Relaxed surfaces of KLaTiO4 (P4/nmm)

Miller indices refer to the conventional cell with roughly a = 3.8 Å, c = 13.4 Å. A slab's termination, or an adsorbate's site, needn't be the most stable one. Unless it was free, the lattice is the bulk crystal's, which may come from another functional.

A (211) slab (14 K, 14 La, 56 O and 14 Ti atoms), relaxed in r2SCAN:
98
Lattice="8.5727 0 0 -3.4291 13.6204 0 0 0 27.4724" pbc="T T F"
O 5.104 3.508 7.797
K 6.845 5.603 7.817
K 4.084 8.76 7.913
O -1.953 9.792 7.884
O -1.725 13.027 8.263
La 1.473 1.828 8.416
O 4.188 6.168 8.378
O -0.39 3.336 8.674
Ti 3.94 4.474 8.717
O 1.913 11.137 8.746
Ti -2.256 11.273 8.72
O 2.142 3.972 9.208
O 3.602 1.531 9.353
K 0.274 8.925 9.403
O 4.653 11.292 9.44
La 0.541 12.883 9.505
La 6.203 2.313 9.679
O 0.196 6.052 9.786
Ti 0.366 4.369 10.118
Ti 2.892 10.882 10.243
O 6.299 0.044 10.338
O -1.267 11.282 10.307
O 4.656 4.068 10.396
O 2.953 9.142 10.405
O 0.738 1.689 10.612
K 2.904 6.559 10.795
O 7.256 4.01 11.128
La -3.17 13.078 11.166
O 1.278 11.391 11.302
K 5.513 9.069 11.404
La 3.017 2.414 11.553
O 5.555 6.441 11.769
O 3.071 0.014 11.943
O 1.29 4.251 11.94
Ti 5.578 4.74 11.976
Ti -0.437 11.082 12.14
O 3.861 11.467 12.068
O -0.486 9.362 12.27
O 5.5 2.117 12.414
K -0.425 6.717 12.456
La 2.111 13.323 12.716
O 3.868 4.409 12.895
O -2.166 11.648 12.914
La -0.465 2.738 13.088
K 2.147 9.299 13.099
O 8.135 0.342 13.384
O 2.127 6.656 13.433
Ti 2.168 4.943 13.646
O 6.492 4.565 13.666
Ti 4.69 11.267 13.827
O 0.366 11.645 13.807
O 4.732 9.554 14.039
O 2.152 2.248 14.088
K 4.711 6.912 14.374
La -1.25 13.472 14.384
O 0.451 4.563 14.558
O 2.99 11.801 14.578
La 4.748 2.887 14.756
K -1.289 9.493 15.017
O 4.787 0.473 15.059
O -1.229 6.849 15.203
Ti -1.277 5.128 15.333
O 2.997 4.743 15.404
O 7.216 2.576 15.529
Ti 1.28 11.471 15.497
O -3.005 11.96 15.532
O 1.303 9.769 15.703
La 7.27 0.175 15.919
K 1.345 7.142 16.069
O 5.581 4.82 16.17
La 1.455 3.132 16.307
O -0.397 12.2 16.345
K 3.955 9.651 16.678
O 0.976 0.901 16.86
O 3.989 2.545 17.134
O 3.906 7.068 17.067
O 2.202 12.142 17.077
O -0.448 4.928 17.165
Ti 3.966 5.328 17.23
Ti -2.081 11.841 17.355
O -1.911 10.158 17.686
La 4.085 0.277 17.794
La 6.317 3.327 17.967
O 2.205 4.918 18.032
O 6.685 1.059 18.119
K 6.584 7.286 18.07
O 4.716 12.238 18.265
O 4.945 5.074 18.727
Ti 0.541 4.938 18.752
Ti 2.918 11.736 18.756
O -1.325 12.874 18.799
La 0.242 0.762 19.057
O 2.67 10.042 19.095
O 0.011 3.183 19.21
O 0.239 6.418 19.589
K 2.774 7.45 19.56
K 0.013 10.607 19.656
O 1.754 12.702 19.676

A (100) slab (6 K, 6 La, 24 O and 6 Ti atoms), relaxed in r2SCAN:
42
Lattice="3.8338 0 0 0 13.512 0 0 0 25.2246" pbc="T T F"
O 0.958 3.104 7.665
K 2.875 7.97 7.656
O 2.875 5.261 7.779
O 0.958 10.654 7.807
Ti 2.875 3.554 7.903
La 2.875 12.133 8.104
O 2.875 0.829 8.34
O 0.958 8.268 9.486
Ti 0.958 10.013 9.645
La 0.958 1.452 9.692
O 2.875 3.269 9.726
K 0.958 5.529 9.702
O 2.875 10.404 9.749
O 0.958 12.539 9.842
O 0.958 3.154 11.64
K 2.875 8.021 11.554
O 0.958 10.299 11.627
Ti 2.875 3.6 11.714
O 2.875 5.332 11.702
La 2.875 12.082 11.742
O 2.875 0.966 11.77
La 0.958 1.43 13.482
O 0.958 8.18 13.522
Ti 0.958 9.912 13.511
O 0.958 12.546 13.455
O 2.875 3.213 13.597
O 2.875 10.359 13.585
K 0.958 5.491 13.67
O 2.875 0.973 15.383
O 0.958 3.108 15.475
K 2.875 7.983 15.522
O 0.958 10.243 15.499
La 2.875 12.06 15.532
Ti 2.875 3.499 15.58
O 2.875 5.244 15.738
O 0.958 12.683 16.884
La 0.958 1.379 17.12
Ti 0.958 9.959 17.322
O 2.875 2.858 17.418
O 0.958 8.251 17.446
K 0.958 5.542 17.568
O 2.875 10.408 17.56
